Relaxed structures: RbYCdN2

The Y and Cd atoms of RbYCdN2 were arranged in different patterns on the sites that they share. All patterns used one cell of 20 atoms with 8 of these sites, and the atoms and the lattice relaxed.

RbYCdN2 (P-4m2), relaxed in PBEsol (GPAW):
{"group": "P-4m2", "cell": {"a": 4.151, "c": 6.593}, "sites": [["Cd", "1a", 0, 0, 0], ["N", "2g", 0, 0.5, 0.1504], ["Rb", "1d", 0, 0, 0.5], ["Y", "1b", 0.5, 0.5, 0]]}

RbYCdN2 (P222), relaxed in PBEsol (GPAW):
{"group": "P222", "cell": {"a": 5.874, "b": 6.104, "c": 6.665}, "sites": [["Cd", "1b", 0.5, 0, 0], ["Cd", "1e", 0.5, 0.5, 0], ["N", "4u", 0.236, 0.25, 0.8633], ["Rb", "1d", 0, 0, 0.5], ["Rb", "1h", 0.5, 0.5, 0.5], ["Y", "1a", 0, 0, 0], ["Y", "1c", 0, 0.5, 0]]}

RbYCdN2 (Pm), relaxed in PBEsol (GPAW):
{"group": "Pm", "cell": {"a": 7.192, "b": 3.979, "c": 8.864, "beta": 109.94}, "sites": [["Cd", "1a", 0.9493, 0, 0.5056], ["Cd", "1b", 0.0605, 0.5, 0.2984], ["N", "1a", 0.8778, 0, 0.2439], ["N", "1a", 0.8939, 0, 0.7515], ["N", "1b", 0.1229, 0.5, 0.0488], ["N", "1b", 0.1533, 0.5, 0.5653], ["Rb", "1a", 0.46, 0, 0.61], ["Rb", "1a", 0.4749, 0, 0.1775], ["Y", "1a", 0.9567, 0, 0.0263], ["Y", "1b", 0.0508, 0.5, 0.7728]]}
